Relaxed structures: Cmc21 MoP2(010) on Pnma Ca2SiO4(110)

4 cells of MoP2(010) on 1 of Ca2SiO4(110), with [001] along [001]; the film is strained by +3.4% and +1.7% in the plane and −1.0% along its normal. The learned potential PET-MAD placed the film on the substrate, for up to three pairs of terminations. DFT then relaxed up to 6 Å on each side of the interface, with the rest of the substrate held and the rest of the film rigid, and the same atoms of each slab alone.

The slab of Pnma Ca2SiO4(110) alone (28 Ca, 56 O and 14 Si atoms), relaxed in r2SCAN+rVV10:
98
Lattice="5.0723 0 0 0 13.0517 0 0 0 35.84" pbc="T T F"
Ca 0.03 1.262 6.53
O 3.685 12.893 7.324
O 3.659 2.364 7.683
O 1.347 1.004 8.238
Si 2.979 0.984 8.293
O 1.413 10.24 8.695
Ca 0.015 12.044 9.053
Ca 5.058 8.549 9.457
Ca 5.025 2.622 9.699
O 3.59 0.774 9.792
O 3.775 10.4 10.118
Si 2.142 10.373 10.15
O 4.145 4.394 10.511
O 4.109 7.088 10.677
O 1.489 11.734 10.83
O 1.511 9.133 11.03
Si 4.693 5.706 11.329
O 1.226 5.731 11.401
O 1.066 2.128 11.545
Ca 2.584 0.362 11.971
Ca 2.495 4.009 12.07
Ca 5.068 10.514 12.179
Ca 2.478 7.415 12.341
O 3.971 5.612 12.821
Si 0.371 2.137 13.044
O 3.821 2.138 13.007
O 3.563 9.212 13.364
O 3.564 11.824 13.405
O 1.028 0.823 13.774
O 1.026 3.435 13.816
O 1.276 10.476 14.127
Si 2.902 10.512 14.148
O 1.508 6.964 14.411
Ca 5.019 5.158 14.856
Ca 2.536 2.189 15.033
Ca 0 8.715 15.033
Ca 0.053 12.271 15.21
O 3.564 10.465 15.655
Si 2.17 6.918 15.918
O 3.796 6.954 15.94
O 4.046 0.943 16.251
O 4.044 3.555 16.292
O 1.508 5.606 16.661
O 1.51 8.218 16.703
O 1.26 2.207 17.014
Si 4.707 2.243 17.035
O 1.028 11.747 17.298
Ca 2.59 9.941 17.743
Ca 2.536 0.446 17.92
Ca 0 6.972 17.92
Ca 2.483 4.003 18.098
O 4.044 2.197 18.543
Si 0.366 11.7 18.805
O 3.812 11.737 18.827
O 3.563 5.726 19.138
O 3.564 8.338 19.18
O 1.028 10.389 19.548
O 1.026 13.001 19.59
O 1.276 6.99 19.901
Si 2.902 7.026 19.923
O 1.508 3.478 20.186
Ca 5.019 1.672 20.63
Ca 0 5.229 20.808
Ca 2.536 11.755 20.808
Ca 0.053 8.786 20.985
O 3.564 6.979 21.43
Si 2.17 3.432 21.692
O 3.796 3.468 21.714
O 4.046 10.509 22.025
O 4.044 0.069 22.067
O 1.534 2.097 22.429
O 1.485 4.697 22.495
O 1.253 11.792 22.84
Si 4.702 11.804 22.794
O 1.098 8.318 23.024
Ca 2.589 6.51 23.495
Ca 5.068 3.378 23.647
Ca 2.582 9.924 23.772
Ca 2.487 0.519 23.861
O 4.007 11.813 24.296
O 3.844 8.197 24.449
Si 0.378 8.228 24.517
O 3.564 4.781 24.799
O 3.585 2.185 25.028
O 0.977 6.857 25.179
O 0.928 9.544 25.329
O 1.296 3.523 25.721
Si 2.93 3.552 25.692
O 1.481 0.12 26.059
Ca 0.056 11.321 26.127
Ca 0.021 5.371 26.339
Ca 5.059 1.89 26.791
O 3.656 3.704 27.151
O 3.721 12.94 27.62
Si 2.089 12.958 27.558
O 1.409 11.573 28.164
O 1.38 1.04 28.54
Ca 5.031 12.665 29.301

The strained slab of Cmc21 MoP2(010) alone (24 Mo and 48 P atoms), relaxed in r2SCAN+rVV10:
72
Lattice="5.0723 0 0 0 13.0517 0 0 0 28.8" pbc="T T F"
P 3.495 1.256 6.71
P 3.495 4.519 6.71
P 3.494 7.782 6.71
P 3.495 11.045 6.71
Mo 2.102 2.887 7.923
Mo 2.102 6.15 7.923
Mo 2.102 9.413 7.923
Mo 2.102 12.676 7.923
P 0.15 1.257 8.072
P 0.15 4.52 8.072
P 0.15 7.783 8.072
P 0.15 11.046 8.072
P 2.684 1.256 9.67
P 2.684 4.519 9.67
P 2.684 7.782 9.67
P 2.684 11.045 9.67
Mo 4.61 2.887 9.876
Mo 4.61 6.15 9.876
Mo 4.61 9.413 9.876
Mo 4.61 12.676 9.876
P 1.056 1.257 11.082
P 1.056 4.52 11.082
P 1.056 7.783 11.082
P 1.056 11.046 11.082
P 3.61 2.876 12.195
P 3.61 6.139 12.195
P 3.61 9.402 12.195
P 3.61 12.664 12.195
Mo 2.083 1.266 13.364
Mo 2.083 4.529 13.364
Mo 2.083 7.792 13.364
Mo 2.083 11.055 13.364
P 0.169 2.906 13.644
P 0.169 6.169 13.644
P 0.169 9.432 13.644
P 0.169 12.695 13.644
P 2.704 2.906 15.152
P 2.704 6.169 15.152
P 2.704 9.432 15.152
P 2.704 12.695 15.152
Mo 4.617 1.264 15.434
Mo 4.617 4.527 15.434
Mo 4.617 7.79 15.434
Mo 4.617 11.053 15.434
P 1.075 2.877 16.6
P 1.075 6.14 16.6
P 1.075 9.403 16.6
P 1.075 12.666 16.6
P 3.591 1.253 17.725
P 3.591 4.516 17.725
P 3.591 7.779 17.725
P 3.591 11.042 17.725
Mo 2.081 2.884 18.899
Mo 2.081 6.147 18.899
Mo 2.081 9.41 18.899
Mo 2.081 12.673 18.899
P 0.165 1.253 19.135
P 0.165 4.516 19.135
P 0.165 7.779 19.135
P 0.165 11.042 19.135
P 2.687 1.251 20.771
Mo 4.632 2.887 20.824
P 2.687 4.514 20.771
Mo 4.632 6.15 20.824
P 2.687 7.777 20.771
Mo 4.632 9.413 20.824
P 2.687 11.04 20.771
Mo 4.632 12.676 20.824
P 0.937 1.246 22.107
P 0.937 4.509 22.107
P 0.937 7.772 22.107
P 0.937 11.035 22.107
